Relaxed point defects in CaY2O4 (Fd-3m)

Each is one defect in a periodic cell, named by the atoms that it adds and removes. Nearby atoms may have rearranged, and its site needn't be the most stable one. Unless it was free, the lattice is the bulk crystal's, which may come from another functional.

Sr in place of one Y atom (Ca8O32SrY15, charge +1), loosely relaxed in r2SCAN:
56
Lattice="0 0 9.5997 0 -9.5997 0 9.5997 0 0" pbc="T T T"
Y 2.449 -2.401 0.043
Y 4.78 -9.536 0.052
O 7.082 -9.47 0.072
O 0.158 -2.537 0.105
O 4.965 -7.258 0.241
O 2.322 -4.682 0.208
Ca 6.129 -3.515 1.148
Ca 1.231 -8.37 1.205
O 7.166 -7.386 2.225
O 0.107 -4.692 2.2
O 4.975 -9.435 2.319
O 2.312 -2.582 2.328
Y 7.256 0 2.342
Y 0.01 -2.373 2.376
O 7.373 -2.214 2.439
Y 4.918 -7.245 2.534
O 2.64 -7.015 2.515
Y 2.215 -4.82 2.47
O 9.527 -0.13 2.523
O 5.614 -4.916 2.922
Ca 8.456 -6.086 3.472
Ca 3.587 -1.143 3.626
O 6.681 -4.686 3.987
O 9.357 -2.342 4.636
O 7.284 -0.165 4.622
O 4.586 -7.236 4.726
O 2.193 -5.007 4.66
Y 7.063 -2.355 4.688
Y 2.343 -7.282 4.792
Y 9.552 -0.063 4.823
O 0.054 -7.406 4.898
O 2.197 -9.529 4.961
O 4.872 -2.363 5.015
Sr 4.503 -4.799 5.102
Ca 5.975 -8.458 6.011
Ca 1.109 -3.545 6.024
O 7.089 -2.589 6.964
O 0.083 -9.485 7.082
O 2.229 -7.323 7.072
Y 9.558 -7.201 7.154
Y 2.365 -0.001 7.237
O 7.272 -7.021 7.289
O 9.392 -4.92 7.277
Y 4.81 -2.321 7.257
Y 7.128 -4.784 7.389
O 4.937 -4.594 7.409
O 2.529 -2.28 7.374
O 4.643 -0.072 7.406
Ca 8.401 -1.234 8.373
Ca 3.575 -6.056 8.492
O 9.503 -7.067 9.443
O 7.398 -4.91 9.495
Y 0.074 -4.803 9.524
O 4.706 -2.194 9.545
O 2.52 -0.117 9.518
Y 7.228 -7.228 9.589

Sr in place of one Y atom (Ca8O32SrY15, charge +3), loosely relaxed in r2SCAN:
56
Lattice="0 0 9.5997 0 -9.5997 0 9.5997 0 0" pbc="T T T"
Y 4.786 -9.544 0.042
Y 2.44 -2.404 0.047
O 7.081 -9.476 0.076
O 0.158 -2.538 0.121
O 4.954 -7.275 0.246
O 2.315 -4.684 0.209
Ca 6.127 -3.49 1.134
Ca 1.221 -8.371 1.198
O 7.145 -7.394 2.231
O 0.112 -4.692 2.211
O 4.982 -9.453 2.315
O 2.314 -2.591 2.324
Y 7.269 -0.003 2.335
Y 0.02 -2.381 2.391
Y 4.892 -7.279 2.526
O 2.631 -7.023 2.518
Y 2.218 -4.828 2.463
O 7.368 -2.216 2.462
O 9.523 -0.131 2.527
O 5.678 -4.948 2.917
Ca 8.48 -6.11 3.465
Ca 3.587 -1.161 3.614
O 6.689 -4.663 3.933
O 9.353 -2.329 4.649
O 7.284 -0.148 4.629
O 4.584 -7.218 4.724
O 2.206 -5.002 4.663
Y 7.078 -2.327 4.715
Y 2.334 -7.274 4.79
Y 9.558 -0.055 4.822
O 0.065 -7.404 4.897
O 2.207 -9.528 4.961
O 4.882 -2.379 5.006
Sr 4.51 -4.799 5.097
Ca 5.973 -8.438 6.028
Ca 1.097 -3.541 6.037
O 7.083 -2.579 6.971
O 0.09 -9.476 7.077
O 2.231 -7.324 7.07
Y 2.36 -9.598 7.24
Y 9.551 -7.192 7.155
O 7.27 -7.01 7.293
O 9.383 -4.917 7.286
Y 4.809 -2.32 7.257
Y 7.133 -4.772 7.391
O 4.93 -4.59 7.393
O 2.527 -2.274 7.373
O 4.637 -0.073 7.401
Ca 8.416 -1.233 8.37
Ca 3.577 -6.06 8.49
O 9.486 -7.066 9.447
O 7.381 -4.911 9.499
Y 0.054 -4.802 9.533
O 4.703 -2.2 9.535
O 2.524 -0.123 9.517
Y 7.218 -7.218 9.581

Sr in place of one Y atom (Ca8O32SrY15, charge +2, atomic moments summing to 0.9 μB), loosely relaxed in r2SCAN:
56
Lattice="0 0 9.5997 0 -9.5997 0 9.5997 0 0" pbc="T T T"
Y 4.777 -9.539 0.043
O 7.077 -9.482 0.081
O 0.147 -2.54 0.125
Y 2.433 -2.396 0.054
O 4.955 -7.266 0.246
O 2.318 -4.683 0.213
Ca 6.117 -3.492 1.129
Ca 1.22 -8.376 1.204
O 7.146 -7.399 2.235
O 0.105 -4.698 2.218
O 4.973 -9.458 2.319
O 2.307 -2.591 2.333
Y 7.261 -0.006 2.338
Y 0.015 -2.381 2.396
Y 4.892 -7.289 2.523
O 2.63 -7.021 2.52
Y 2.211 -4.826 2.464
O 7.357 -2.231 2.469
O 9.517 -0.138 2.527
O 5.621 -4.932 2.906
Ca 8.478 -6.122 3.461
Ca 3.576 -1.154 3.628
O 6.667 -4.676 3.91
O 7.282 -0.148 4.632
O 4.592 -7.212 4.72
O 2.201 -5.005 4.666
Y 7.059 -2.315 4.728
O 9.342 -2.338 4.653
Y 2.34 -7.288 4.795
Y 9.557 -0.058 4.824
O 0.062 -7.402 4.903
O 2.2 -9.53 4.969
O 4.87 -2.375 5.013
Sr 4.496 -4.792 5.11
Ca 5.967 -8.443 6.026
Ca 1.092 -3.542 6.038
O 7.078 -2.58 6.983
O 0.084 -9.478 7.082
O 2.226 -7.321 7.073
Y 9.551 -7.197 7.162
Y 2.358 0 7.247
O 7.265 -7.009 7.297
O 9.381 -4.916 7.293
Y 4.797 -2.317 7.261
Y 7.124 -4.771 7.406
O 4.929 -4.593 7.405
O 2.516 -2.28 7.38
O 4.635 -0.071 7.404
Ca 8.41 -1.228 8.376
Ca 3.572 -6.062 8.496
O 9.485 -7.067 9.451
O 7.385 -4.913 9.511
Y 0.065 -4.804 9.54
O 4.696 -2.197 9.543
O 2.516 -0.12 9.522
Y 7.216 -7.234 9.591

Sr in place of one Y atom (Ca16O64SrY31, charge -1), relaxed in r2SCAN:
112
Lattice="9.5997 -9.5997 0 9.5997 0 9.5997 0 -9.5997 9.5997" pbc="T T T"
O 7.076 -7.324 2.275
O 2.276 -2.525 2.275
Y 9.598 -12.002 2.406
Y 7.199 -9.602 2.406
Y 4.807 -7.197 2.402
Y 2.403 -4.794 2.402
O 9.47 -9.73 2.517
O 4.677 -4.924 2.527
Ca 8.415 -6 3.601
Ca 3.601 -1.186 3.601
O 9.498 -11.856 4.667
O 7.344 -9.702 4.667
O 4.677 -7.072 4.676
O 2.528 -4.924 4.676
Y 7.206 -11.994 4.815
Y 9.6 -9.6 4.8
Y 2.403 -7.197 4.806
Y 4.801 -4.8 4.8
Y 7.198 -2.403 4.794
O 11.857 -9.498 4.932
O 9.703 -7.344 4.933
O 7.073 -4.677 4.923
O 4.924 -2.528 4.924
Ca 10.786 -13.2 5.999
Ca 6 -8.415 5.999
O 7.097 -12.103 7.096
O 9.731 -9.47 7.083
O 2.276 -7.324 7.074
O 11.874 -7.327 7.077
O 4.924 -4.677 7.072
O 7.072 -2.529 7.071
Y 9.598 -16.794 7.198
Y 7.206 -14.384 7.205
Y 4.816 -11.994 7.205
Y 2.406 -9.602 7.198
Y 12.002 -9.598 7.194
Y 9.603 -7.198 7.194
Y 7.198 -4.806 7.197
Y 4.795 -2.403 7.197
O 9.498 -14.532 7.343
O 12.126 -11.876 7.324
O 4.668 -9.702 7.343
O 14.276 -9.736 7.331
O 7.325 -7.075 7.324
O 9.465 -4.925 7.331
Ca 8.412 -10.789 8.411
Ca 3.601 -6 8.415
Ca 13.204 -5.996 8.417
Ca 8.399 -1.202 8.399
O 9.47 -16.683 9.469
O 7.344 -14.532 9.497
O 4.667 -11.856 9.497
O 14.276 -11.869 9.464
O 2.517 -9.73 9.469
O 12.127 -9.725 9.475
O 9.475 -7.074 9.475
O 7.331 -4.925 9.464
Y 7.199 -16.794 9.597
Y 9.6 -14.4 9.6
Y 2.406 -12.002 9.597
Y 12.002 -12.006 9.602
Y 4.801 -9.6 9.6
Y 14.4 -9.6 9.6
Y 7.195 -7.198 9.602
Y 9.6 -4.8 9.6
O 11.857 -14.267 9.702
O 9.731 -12.117 9.731
O 7.084 -9.47 9.73
O 16.674 -9.475 9.724
O 4.934 -7.344 9.702
O 14.525 -7.331 9.735
O 11.869 -4.676 9.735
O 9.725 -2.527 9.724
Ca 10.789 -18.011 10.788
Ca 6 -13.2 10.784
Ca 15.596 -13.204 10.783
Ca 10.802 -8.399 10.801
O 14.231 -14.57 11.943
O 9.703 -14.268 11.856
O 11.874 -12.123 11.873
O 4.933 -9.498 11.856
O 14.525 -9.464 11.869
O 7.078 -7.327 11.873
O 9.736 -4.676 11.869
Y 14.385 -16.805 11.995
Y 11.995 -14.416 11.994
Y 9.603 -12.006 12.002
Y 7.195 -9.598 12.001
O 12.104 -16.697 12.103
O 7.325 -11.876 12.125
O 16.927 -11.873 12.122
O 9.476 -9.725 12.126
O 12.129 -7.072 12.128
Ca 13.204 -10.782 13.203
Ca 8.418 -5.996 13.203
O 14.23 -16.855 14.23
O 11.945 -14.57 14.23
O 9.464 -11.869 14.275
O 7.331 -9.736 14.275
Y 11.995 -16.806 14.384
Sr 14.4 -14.4 14.4
Y 9.6 -9.6 14.4
O 11.869 -9.464 14.524
O 9.736 -7.331 14.524
O 16.856 -14.23 14.569
O 14.57 -11.944 14.569
Ca 15.596 -18.017 15.596
Ca 10.783 -13.204 15.595
O 9.725 -9.475 16.673
O 16.927 -16.677 16.926
O 14.57 -14.23 16.856
O 12.123 -11.873 16.926
